Relaxed point defects in KSi2P3 (C2/c)

Each is one defect in a periodic cell, named by the atoms that it adds and removes. Nearby atoms may have rearranged, and its site needn't be the most stable one. Unless it was free, the lattice is the bulk crystal's, which may come from another functional.

Be in place of one Si atom (BeK16P48Si31, charge -2), relaxed in r2SCAN:
96
Lattice="0 -10.1688 0 -10.1701 0 0.0014 2.5419 0 -20.9968" pbc="T T T"
K -6.992 -8.27 -19.664
P -1.909 -8.264 -19.665
P -4.454 -5.722 -19.663
P -6.993 -3.183 -19.663
K -4.448 -0.641 -19.657
P 0.628 -0.636 -19.662
K 0.643 -5.735 -19.642
K -1.915 -3.188 -19.646
Si -0.64 -9.533 -18.35
Si -3.182 -6.994 -18.355
Si -5.723 -4.451 -18.35
Si 1.903 -1.909 -18.356
P -4.515 -8.326 -17.123
P 0.693 -8.201 -17.11
P -7.054 -5.782 -17.108
P -1.849 -5.659 -17.123
P 0.571 -3.241 -17.124
P -4.392 -3.117 -17.109
P -1.97 -0.698 -17.109
P -6.934 -0.573 -17.125
Si 1.898 -9.551 -15.739
Si -3.173 -9.514 -15.738
Si -5.702 -6.985 -15.737
Si -0.659 -6.998 -15.738
Si -3.188 -4.467 -15.738
Si -8.258 -4.431 -15.737
Si -5.745 -1.913 -15.738
Si -0.617 -1.899 -15.738
P -7.068 -8.188 -14.381
P 0.706 -5.794 -14.381
P -1.982 -3.103 -14.382
P -4.38 -0.709 -14.382
P -1.832 -8.34 -14.345
P -4.528 -5.642 -14.345
P -6.917 -3.255 -14.345
P 0.558 -0.557 -14.346
Si -5.723 -9.531 -13.157
Si -0.638 -4.447 -13.158
Si -3.18 -6.991 -13.142
Si -8.263 -1.904 -13.141
P -4.455 -8.266 -11.846
K 0.639 -8.259 -11.811
K -7 -5.723 -11.819
P -1.903 -5.716 -11.847
K -4.452 -3.174 -11.831
P 0.631 -3.179 -11.849
P -6.986 -0.631 -11.844
K -1.914 -0.633 -11.834
P -0.689 -9.496 -9.128
P -8.247 -6.988 -9.116
P -5.771 -4.391 -9.142
P -3.178 -1.894 -9.138
K -3.232 -6.972 -8.956
K -0.593 -4.472 -8.988
K -5.745 -9.5 -8.928
K -8.295 -1.85 -8.948
Si 0.674 -8.306 -7.801
Si -6.939 -5.745 -7.789
Si -4.455 -3.167 -7.834
Si -1.914 -0.632 -7.813
P -3.089 -4.516 -6.658
P -8.141 -9.586 -6.603
P -3.253 -9.47 -6.582
P -5.66 -7.097 -6.576
P -0.69 -6.916 -6.643
P -8.326 -4.396 -6.598
P -0.564 -1.977 -6.6
P -5.781 -1.818 -6.626
Be -6.991 -8.273 -5.276
Si -1.867 -8.256 -5.259
Si -4.454 -5.723 -5.317
Si -6.966 -3.173 -5.261
Si -1.928 -3.185 -5.258
Si -9.489 -0.587 -5.292
Si -9.496 -5.783 -5.214
Si -4.478 -0.628 -5.196
P -0.682 -9.599 -3.88
P -5.686 -9.432 -3.923
P -8.143 -6.972 -3.918
P -3.236 -7.039 -3.92
P -5.758 -4.519 -3.899
P -0.575 -4.394 -3.906
P -8.315 -1.961 -3.9
P -3.106 -1.854 -3.869
Si -9.497 -8.228 -2.698
Si -1.904 -5.727 -2.673
Si -4.449 -3.187 -2.659
Si -6.947 -0.613 -2.698
K -3.229 -9.549 -1.572
K -5.746 -7.031 -1.592
K -8.284 -4.51 -1.579
K -0.602 -1.893 -1.532
P -8.271 -9.555 -1.362
P -0.669 -7.027 -1.355
P -3.181 -4.469 -1.346
P -5.754 -1.951 -1.344

Be in place of one Si atom (BeK16P48Si31), loosely relaxed in r2SCAN:
96
Lattice="0 -10.1688 0 -10.1701 0 0.0014 2.5419 0 -20.9968" pbc="T T T"
P -1.9 -8.263 -19.66
P -4.445 -5.723 -19.66
P -6.991 -3.182 -19.65
P 0.645 -0.63 -19.653
K -6.977 -8.274 -19.588
K 0.657 -5.752 -19.586
K -1.887 -3.194 -19.574
K -4.437 -0.651 -19.576
Si -0.632 -9.533 -18.342
Si -3.173 -6.991 -18.348
Si -5.715 -4.453 -18.342
Si 1.912 -1.906 -18.341
P -4.505 -8.326 -17.124
P 0.701 -8.2 -17.108
P -7.046 -5.784 -17.107
P -1.839 -5.657 -17.123
P 0.577 -3.242 -17.122
P -4.384 -3.117 -17.109
P -1.962 -0.7 -17.109
P -6.923 -0.571 -17.12
Si -8.262 -9.549 -15.737
Si -3.165 -9.516 -15.74
Si -5.693 -6.985 -15.738
Si -0.65 -6.997 -15.739
Si -3.179 -4.466 -15.74
Si -8.248 -4.43 -15.739
Si -5.734 -1.913 -15.737
Si -0.609 -1.9 -15.737
P -1.823 -8.341 -14.351
P -7.058 -8.185 -14.381
P 0.718 -5.795 -14.386
P -1.976 -3.102 -14.384
P -4.367 -0.711 -14.384
P 0.565 -0.554 -14.351
P -4.521 -5.64 -14.35
P -6.906 -3.256 -14.348
Si -5.713 -9.534 -13.168
Si -3.171 -6.991 -13.156
Si -0.627 -4.448 -13.174
Si -8.254 -1.902 -13.154
P -4.445 -8.267 -11.856
K 0.657 -8.255 -11.896
K -6.99 -5.712 -11.902
P -1.884 -5.724 -11.86
K -4.422 -3.161 -11.904
P 0.634 -3.176 -11.862
P -6.977 -0.63 -11.853
K -1.896 -0.61 -11.9
P -5.739 -4.384 -9.153
P -0.441 -9.674 -9.086
P -8.221 -7.004 -9.106
K -3.249 -6.908 -9.116
K -0.67 -4.393 -9.101
K -8.219 -1.983 -9.112
P -3.168 -1.848 -9.13
K -5.741 -9.492 -9.033
Si 0.613 -8.201 -7.822
Si -6.908 -5.733 -7.81
Si -4.482 -3.105 -7.845
Si -1.867 -0.637 -7.8
P -0.884 -6.905 -6.757
P -5.5 -7.054 -6.674
P -8.337 -4.393 -6.669
P -3.097 -4.431 -6.663
P -3.259 -9.502 -6.604
P -0.502 -1.942 -6.562
P -5.849 -1.783 -6.604
P -8.403 -9.069 -6.029
Si 0.54 -5.777 -5.432
Be -6.501 -8.294 -5.283
Si -1.955 -8.255 -5.26
Si -4.42 -5.67 -5.314
Si -7.036 -3.172 -5.257
Si -1.88 -3.184 -5.253
Si -4.43 -0.692 -5.2
Si 0.544 -0.584 -5.086
P -8.378 -7.473 -4.498
P -3.255 -7.013 -3.897
P -5.848 -4.573 -3.915
P -0.515 -4.442 -3.945
P -0.878 -9.612 -3.764
P -5.523 -9.491 -3.836
P -8.332 -1.951 -3.832
P -3.112 -1.929 -3.85
Si -9.548 -8.323 -2.682
Si -1.871 -5.722 -2.687
Si -4.488 -3.255 -2.652
Si -6.911 -0.629 -2.675
K -5.74 -7.04 -1.484
K -3.258 -9.616 -1.405
P -8.208 -9.509 -1.377
P -0.456 -6.873 -1.403
P -3.159 -4.49 -1.354
K -8.233 -4.38 -1.403
K -0.672 -1.958 -1.41
P -5.746 -1.982 -1.329

Be in place of one Si atom (BeK16P48Si31, charge +2), relaxed in r2SCAN:
96
Lattice="0 -10.1688 0 -10.1701 0 0.0014 2.5419 0 -20.9968" pbc="T T T"
P -1.895 -8.262 -19.66
P -4.454 -5.722 -19.655
P -6.986 -3.186 -19.66
P 0.64 -0.632 -19.66
K -6.986 -8.26 -19.529
K 0.653 -5.723 -19.529
K -1.904 -3.176 -19.527
K -4.431 -0.638 -19.529
Si -3.173 -6.992 -18.357
Si 1.913 -1.91 -18.359
Si -0.63 -9.534 -18.348
Si -5.716 -4.449 -18.343
P -4.506 -8.333 -17.141
P 0.703 -8.203 -17.115
P -7.048 -5.786 -17.111
P -1.841 -5.654 -17.142
P 0.573 -3.243 -17.143
P -4.38 -3.114 -17.116
P -1.961 -0.7 -17.115
P -6.92 -0.575 -17.143
Si 1.906 -9.57 -15.769
Si -3.173 -9.521 -15.757
Si -5.689 -6.996 -15.762
Si -0.667 -7.002 -15.769
Si -3.172 -4.465 -15.757
Si -8.26 -4.428 -15.763
Si -5.733 -1.909 -15.758
Si -0.614 -1.913 -15.757
P -1.84 -8.339 -14.374
P -7.049 -8.222 -14.421
P 0.683 -5.787 -14.424
P -4.508 -5.649 -14.377
P -6.914 -3.247 -14.379
P -1.978 -3.102 -14.391
P -4.367 -0.716 -14.394
P 0.57 -0.579 -14.377
Si -5.708 -9.542 -13.175
Si -3.17 -6.986 -13.164
Si -0.633 -4.444 -13.175
Si -8.247 -1.908 -13.165
K -7.05 -5.789 -12.377
K 0.562 -8.353 -12.211
K -4.479 -3.207 -12.005
K -1.911 -0.646 -12.002
P -4.445 -8.261 -11.857
P 0.651 -3.184 -11.856
P -1.91 -5.699 -11.847
P -6.961 -0.65 -11.845
P -8.476 -7.202 -9.529
P -7.05 -5.758 -9.328
K -5.666 -9.516 -9.112
P -0.61 -9.501 -9.131
K -3.032 -7.126 -9.136
K -0.639 -4.369 -9.112
K -8.394 -1.753 -9.131
P -3.138 -1.844 -9.101
Si 0.628 -8.262 -7.776
Si -1.846 -0.565 -7.771
Si -4.082 -2.798 -7.437
Be -7.006 -5.721 -7.294
P -8.122 -9.557 -6.613
P -3.224 -9.402 -6.603
P -5.591 -7.051 -6.557
P -0.669 -6.84 -6.616
P -3.07 -4.561 -6.634
P -8.336 -4.308 -6.552
P -0.515 -1.943 -6.602
P -5.845 -1.79 -6.63
Si -6.955 -8.206 -5.204
Si -1.852 -8.206 -5.233
Si -9.491 -5.673 -5.203
Si -4.452 -5.704 -5.188
Si -6.987 -3.171 -5.184
Si -1.879 -3.145 -5.24
Si -9.487 -0.573 -5.232
Si -4.427 -0.597 -5.241
P -0.67 -9.559 -3.862
P -5.642 -9.463 -3.852
P -3.205 -7.029 -3.855
P -0.577 -4.361 -3.851
P -8.31 -1.925 -3.851
P -3.104 -1.822 -3.885
P -8.169 -6.887 -3.83
P -5.756 -4.477 -3.828
Si -9.509 -8.228 -2.622
Si -1.894 -5.693 -2.603
Si -4.424 -3.143 -2.612
Si -6.973 -0.612 -2.603
K -3.165 -9.517 -1.376
K -5.691 -6.96 -1.354
K -8.231 -4.423 -1.36
K -0.616 -1.884 -1.37
P -8.228 -9.489 -1.312
P -0.602 -6.952 -1.313
P -3.154 -4.411 -1.308
P -5.693 -1.877 -1.309

Be in place of one Si atom (BeK16P48Si31, charge +1, atomic moments summing to 0.5 μB), relaxed in r2SCAN:
96
Lattice="0 -10.1688 0 -10.1701 0 0.0014 2.5419 0 -20.9968" pbc="T T T"
P -1.921 -8.276 -19.698
P -4.476 -5.747 -19.68
P -7.002 -3.213 -19.696
P 0.659 -0.605 -19.682
K -7.038 -8.291 -19.556
K 0.608 -5.749 -19.582
K -1.887 -3.157 -19.588
K -4.486 -0.675 -19.567
Si -0.608 -9.486 -18.384
Si -3.202 -7.024 -18.39
Si -5.742 -4.474 -18.372
Si 1.967 -1.873 -18.398
P -4.532 -8.348 -17.086
P -7.071 -5.811 -17.08
P -1.857 -5.676 -17.13
P 0.607 -3.203 -17.115
P -4.401 -3.142 -17.108
P -1.927 -0.664 -17.084
P -7.027 -0.584 -16.956
P 0.662 -8.324 -16.933
Be -8.218 -9.494 -15.656
Si -3.167 -9.522 -15.704
Si -5.731 -7.012 -15.674
Si -0.667 -6.992 -15.724
Si -3.178 -4.472 -15.746
Si -8.255 -4.428 -15.723
Si -5.725 -1.92 -15.715
Si -0.572 -1.866 -15.7
P -7.087 -8.176 -14.361
P 0.704 -5.788 -14.378
P -4.518 -5.63 -14.357
P -1.986 -3.088 -14.411
P -4.371 -0.706 -14.356
P 0.586 -0.524 -14.354
P -1.835 -8.323 -14.321
P -6.9 -3.278 -14.327
Si -5.734 -9.482 -13.175
Si -0.656 -4.441 -13.188
Si -8.257 -1.874 -13.187
Si -3.186 -6.973 -13.134
K 0.669 -8.286 -11.942
K -6.935 -5.783 -11.933
P -1.906 -5.69 -11.854
K -4.443 -3.164 -11.908
P 0.609 -3.153 -11.875
P -6.962 -0.639 -11.864
K -1.916 -0.614 -11.924
P -4.401 -8.292 -11.834
P -0.639 -9.534 -9.154
P -8.262 -6.983 -9.154
P -5.727 -4.451 -9.154
P -3.171 -1.9 -9.151
K -5.704 -9.53 -9.092
K -3.164 -6.993 -9.091
K -0.638 -4.435 -9.077
K -8.257 -1.892 -9.091
Si 0.633 -8.262 -7.854
Si -4.448 -3.177 -7.855
Si -6.994 -5.715 -7.839
Si -1.902 -0.634 -7.84
P -8.184 -9.609 -6.661
P -0.711 -6.913 -6.656
P -3.098 -4.528 -6.661
P -5.796 -1.827 -6.662
P -3.247 -9.46 -6.621
P -5.648 -7.064 -6.627
P -8.338 -4.372 -6.62
P -0.56 -1.979 -6.622
Si -7.011 -8.27 -5.272
Si -1.886 -8.255 -5.268
Si -4.441 -5.701 -5.274
Si 0.629 -5.737 -5.267
Si -6.97 -3.168 -5.272
Si -1.924 -3.185 -5.27
Si -4.455 -0.655 -5.272
Si -9.524 -0.616 -5.271
P -0.695 -9.597 -3.887
P -5.658 -9.472 -3.904
P -3.236 -7.048 -3.9
P -8.199 -6.929 -3.886
P -5.783 -4.513 -3.891
P -0.573 -4.386 -3.897
P -8.317 -1.961 -3.902
P -3.115 -1.845 -3.889
Si -9.533 -8.262 -2.653
Si -1.903 -5.721 -2.658
Si -4.448 -3.179 -2.659
Si -6.99 -0.633 -2.653
K -3.193 -9.526 -1.477
K -5.731 -6.982 -1.473
K -8.272 -4.44 -1.473
K -0.647 -1.902 -1.471
P -8.262 -9.536 -1.339
P -0.637 -6.994 -1.344
P -3.179 -4.453 -1.348
P -5.719 -1.906 -1.347

Be in place of one Si atom (BeK16P48Si31, charge -1, atomic moments summing to 0.5 μB), relaxed in r2SCAN:
96
Lattice="0 -10.1688 0 -10.1701 0 0.0014 2.5419 0 -20.9968" pbc="T T T"
P -1.91 -8.264 -19.664
P -4.455 -5.718 -19.659
P -6.994 -3.182 -19.663
P 0.628 -0.636 -19.66
K -6.995 -8.264 -19.588
K 0.642 -5.731 -19.592
K -1.91 -3.186 -19.579
K -4.449 -0.641 -19.589
Si -3.182 -6.993 -18.351
Si 1.903 -1.909 -18.352
Si -0.641 -9.533 -18.346
Si -5.725 -4.449 -18.345
P -4.515 -8.325 -17.121
P 0.691 -8.2 -17.108
P -7.055 -5.781 -17.104
P -1.85 -5.658 -17.123
P 0.57 -3.241 -17.122
P -4.393 -3.116 -17.106
P -1.97 -0.696 -17.105
P -6.935 -0.573 -17.123
Si 1.896 -9.552 -15.738
Si -3.174 -9.513 -15.735
Si -5.702 -6.984 -15.734
Si -0.661 -6.998 -15.736
Si -3.189 -4.468 -15.736
Si -8.259 -4.429 -15.734
Si -5.746 -1.913 -15.736
Si -0.617 -1.899 -15.735
P -7.068 -8.188 -14.382
P 0.704 -5.793 -14.381
P -1.982 -3.104 -14.383
P -4.382 -0.707 -14.382
P -1.833 -8.339 -14.343
P -4.529 -5.641 -14.344
P -6.918 -3.254 -14.343
P 0.557 -0.556 -14.345
Si -5.723 -9.53 -13.157
Si -0.639 -4.446 -13.157
Si -3.18 -6.989 -13.142
Si -8.264 -1.903 -13.141
K 0.642 -8.259 -11.854
K -7.003 -5.726 -11.864
K -4.451 -3.173 -11.874
K -1.914 -0.635 -11.879
P -4.455 -8.265 -11.845
P -1.904 -5.715 -11.844
P 0.629 -3.178 -11.847
P -6.985 -0.63 -11.844
P -0.674 -9.503 -9.135
P -8.255 -6.979 -9.124
P -5.771 -4.387 -9.145
P -3.153 -1.908 -9.146
K -5.744 -9.497 -8.992
K -3.233 -6.962 -9.01
K -0.594 -4.472 -9.03
K -8.296 -1.852 -9.003
Si -4.438 -3.175 -7.852
Si 0.671 -8.295 -7.813
Si -6.948 -5.736 -7.804
Si -1.897 -0.64 -7.826
P -5.777 -1.828 -6.651
P -8.139 -9.583 -6.616
P -3.242 -9.47 -6.609
P -5.665 -7.086 -6.592
P -0.697 -6.915 -6.645
P -3.088 -4.522 -6.647
P -8.332 -4.388 -6.603
P -0.554 -1.979 -6.595
Si -1.864 -8.272 -5.269
Be -7.024 -8.214 -5.3
Si -4.474 -5.718 -5.314
Si -6.956 -3.182 -5.275
Si -1.929 -3.175 -5.256
Si -9.499 -0.568 -5.296
Si -9.495 -5.78 -5.222
Si -4.44 -0.66 -5.244
P -5.764 -9.479 -4.036
P -0.683 -9.598 -3.869
P -3.258 -7.067 -3.931
P -8.149 -6.956 -3.908
P -5.769 -4.515 -3.886
P -0.59 -4.408 -3.903
P -8.281 -1.927 -3.92
P -3.107 -1.85 -3.859
Si -9.5 -8.221 -2.689
Si -4.451 -3.187 -2.651
Si -1.922 -5.746 -2.629
Si -6.942 -0.603 -2.61
K -3.211 -9.566 -1.486
K -5.772 -7.02 -1.508
K -8.295 -4.509 -1.505
K -0.602 -1.883 -1.473
P -8.273 -9.53 -1.331
P -0.673 -7.039 -1.335
P -3.196 -4.472 -1.332
P -5.723 -1.935 -1.314
